Relaxed crystal structures

Ca3Au2Zn2P4 (P-3m1), relaxed in r2SCAN+rVV10:
{"group": "P-3m1", "cell": {"a": 4.169, "c": 14.578}, "sites": [["Ca", "1a", 0, 0, 0], ["Ca", "2c", 0, 0, 0.2736], ["Au", "2d", "1/3", "2/3", 0.1367], ["Zn", "2d", "1/3", "2/3", 0.562], ["P", "2d", "1/3", "2/3", 0.3925], ["P", "2d", "1/3", "2/3", 0.8626]]}

CaAu4Zn2 (I4/mmm), relaxed in r2SCAN+rVV10:
{"group": "I4/mmm", "cell": {"a": 6.901, "c": 5.276}, "sites": [["Ca", "2a", 0, 0, 0], ["Zn", "4d", 0, 0.5, 0.25], ["Au", "8h", 0.2994, 0.2994, 0]]}

CaAu6P2 (I4/mmm), relaxed in r2SCAN+rVV10:
{"group": "I4/mmm", "cell": {"a": 4.178, "c": 18.437}, "sites": [["Ca", "2a", 0, 0, 0], ["P", "4e", 0, 0, 0.4404], ["Au", "8g", 0, 0.5, 0.138], ["Au", "4e", 0, 0, 0.2495]]}

Ca2P (R-3m), relaxed in r2SCAN+rVV10:
{"group": "R-3m", "cell": {"a": 4.201, "c": 20.371}, "sites": [["P", "3a", 0, 0, 0], ["Ca", "6c", 0, 0, 0.2622]]}

CaAuZn2P2 (P63/mmc), relaxed in r2SCAN+rVV10:
{"group": "P6_3/mmc", "cell": {"a": 3.997, "c": 16.495}, "sites": [["Ca", "2a", 0, 0, 0], ["Au", "2c", "1/3", "2/3", 0.25], ["P", "4f", "1/3", "2/3", 0.1055], ["Zn", "4f", "2/3", "1/3", 0.156]]}

CaAuZn2P2 (P63/mmc), relaxed in PBEsol:
{"group": "P6_3/mmc", "cell": {"a": 3.984, "c": 16.385}, "sites": [["Ca", "2a", 0, 0, 0], ["Au", "2c", "1/3", "2/3", 0.25], ["P", "4f", "1/3", "2/3", 0.1049], ["Zn", "4f", "2/3", "1/3", 0.155]]}

Ca3Au4P4 (P-3m1), relaxed in r2SCAN+rVV10:
{"group": "P-3m1", "cell": {"a": 4.19, "c": 14.631}, "sites": [["Ca", "1a", 0, 0, 0], ["Ca", "2c", 0, 0, 0.2779], ["Au", "2d", "1/3", "2/3", 0.1418], ["Au", "2d", "1/3", "2/3", 0.5772], ["P", "2d", "1/3", "2/3", 0.395], ["P", "2d", "1/3", "2/3", 0.866]]}

CaAu3P2 (R-3m), relaxed in r2SCAN+rVV10:
{"group": "R-3m", "cell": {"a": 4.18, "c": 25.478}, "sites": [["Ca", "3a", 0, 0, 0], ["Au", "3b", 0, 0, 0.5], ["P", "6c", 0, 0, 0.4083], ["Au", "6c", 0, 0, 0.2539]]}

CaAu3P2 (P63/mmc), relaxed in r2SCAN+rVV10:
{"group": "P6_3/mmc", "cell": {"a": 4.183, "c": 16.99}, "sites": [["Ca", "2a", 0, 0, 0], ["Au", "2c", "1/3", "2/3", 0.25], ["P", "4f", "1/3", "2/3", 0.1123], ["Au", "4f", "2/3", "1/3", 0.1184]]}

CaAuZnP2 (P3m1), relaxed in PBEsol:
{"group": "P3m1", "cell": {"a": 4.024, "c": 6.807}, "sites": [["Ca", "1a", 0, 0, 0], ["P", "1b", "1/3", "2/3", 0.258], ["Au", "1c", "2/3", "1/3", 0.3533], ["Zn", "1b", "1/3", "2/3", 0.6377], ["P", "1c", "2/3", "1/3", 0.7403]]}

Ca3Au5P4 (R-3m), relaxed in r2SCAN+rVV10:
{"group": "R-3m", "cell": {"a": 4.212, "c": 49}, "sites": [["Ca", "3a", 0, 0, 0], ["Ca", "6c", 0, 0, 0.0824], ["Au", "3b", 0, 0, 0.5], ["Au", "6c", 0, 0, 0.3746], ["Au", "6c", 0, 0, 0.2106], ["P", "6c", 0, 0, 0.2934], ["P", "6c", 0, 0, 0.4523]]}

CaAu3P2 (P63/mmc), relaxed in PBEsol:
{"group": "P6_3/mmc", "cell": {"a": 4.168, "c": 16.856}, "sites": [["Ca", "2a", 0, 0, 0], ["Au", "2c", "1/3", "2/3", 0.25], ["P", "4f", "1/3", "2/3", 0.1115], ["Au", "4f", "2/3", "1/3", 0.12]]}

CaAu2 (P6/mmm), relaxed in PBEsol:
{"group": "P6/mmm", "cell": {"a": 4.672, "c": 3.45}, "sites": [["Ca", "1a", 0, 0, 0], ["Au", "2d", "1/3", "2/3", 0.5]]}

CaZn2 (P6/mmm), relaxed in PBEsol:
{"group": "P6/mmm", "cell": {"a": 4.416, "c": 3.693}, "sites": [["Ca", "1a", 0, 0, 0], ["Zn", "2d", "1/3", "2/3", 0.5]]}

CaAu2 (P6/mmm), relaxed in r2SCAN+rVV10:
{"group": "P6/mmm", "cell": {"a": 4.681, "c": 3.482}, "sites": [["Ca", "1a", 0, 0, 0], ["Au", "2d", "1/3", "2/3", 0.5]]}
